Relaxed surfaces of GaFeO3 (C2/m)

Miller indices refer to the conventional cell with roughly a = 12.3 Å, b = 3.1 Å, c = 5.8 Å, beta = 103.8°. A slab's termination, or an adsorbate's site, needn't be the most stable one. Unless it was free, the lattice is the bulk crystal's, which may come from another functional.

A (100) slab with NH3 added as an adsorbate (Fe8Ga8H3NO24), relaxed in r2SCAN with the first 26 atoms held:
44
Lattice="5.8513 0 0 0.0141 6.1453 0 0 0 24.374" pbc="T T F"
O 0.178 0.001 5.914
O 0.185 3.073 5.914
O 2.73 3.072 5.899
O 2.737 6.145 5.899
Fe 1.456 1.536 6.153
Fe 1.463 4.609 6.153
Ga 4.373 0.001 6.747
Ga 4.38 3.073 6.747
O 4.368 1.537 7.806
O 4.375 4.61 7.806
O 1.478 1.534 8.074
O 1.485 4.607 8.074
Ga 1.474 3.071 9.093
Ga 1.481 6.144 9.093
Fe 4.469 1.537 9.779
Fe 4.476 4.61 9.779
O 5.689 3.07 9.917
O 5.696 6.142 9.917
O 3.056 0.001 10.014
O 3.063 3.074 10.014
O 4.262 1.515 11.86
O 4.269 4.588 11.86
O 1.637 1.519 11.957
O 1.644 4.592 11.957
Fe 2.857 3.052 12.095
Fe 2.864 6.124 12.095
Ga 5.851 1.54 12.793
Ga 5.858 4.57 12.794
O 5.857 6.128 13.787
O 5.849 3.055 13.852
O 2.955 3.052 14.074
O 2.967 6.124 14.052
Ga 2.943 1.508 15.11
Ga 2.95 4.596 15.112
Fe 0.022 6.126 15.688
Fe 0.011 3.054 15.841
O 1.311 1.479 15.986
O 4.573 1.486 15.998
O 1.317 4.624 15.988
O 4.581 4.623 15.998
N 0.051 3.047 18.047
H 0.577 2.236 18.345
H 4.965 3.011 18.423
H 0.52 3.887 18.358

A (100) slab with NH3 added as an adsorbate (Fe8Ga8H3NO24), relaxed in r2SCAN with the first 26 atoms held:
44
Lattice="5.8513 0 0 0.0141 6.1453 0 0 0 24.374" pbc="T T F"
O 0.178 0.001 5.914
O 0.185 3.073 5.914
O 2.73 3.072 5.899
O 2.737 6.145 5.899
Fe 1.456 1.536 6.153
Fe 1.463 4.609 6.153
Ga 4.373 0.001 6.747
Ga 4.38 3.073 6.747
O 4.368 1.537 7.806
O 4.375 4.61 7.806
O 1.478 1.534 8.074
O 1.485 4.607 8.074
Ga 1.474 3.071 9.093
Ga 1.481 6.144 9.093
Fe 4.469 1.537 9.779
Fe 4.476 4.61 9.779
O 5.689 3.07 9.917
O 5.696 6.142 9.917
O 3.056 0.001 10.014
O 3.063 3.074 10.014
O 4.262 1.515 11.86
O 4.269 4.588 11.86
O 1.637 1.519 11.957
O 1.644 4.592 11.957
Fe 2.857 3.052 12.095
Fe 2.864 6.124 12.095
Ga 5.851 1.516 12.779
Ga 5.858 4.593 12.779
O 5.841 3.055 13.79
O 5.851 6.128 13.8
O 2.965 3.052 14.07
O 2.968 6.125 14.069
Ga 2.952 1.514 15.131
Ga 2.959 4.591 15.131
Fe 0.021 3.053 15.706
Fe 0.052 6.126 15.722
O 1.28 1.527 15.932
O 1.287 4.578 15.933
O 4.594 1.519 15.994
O 4.602 4.588 15.992
H 3.745 0.784 18.114
H 3.755 5.307 18.133
N 3.2 6.122 18.368
H 3.085 6.135 19.374
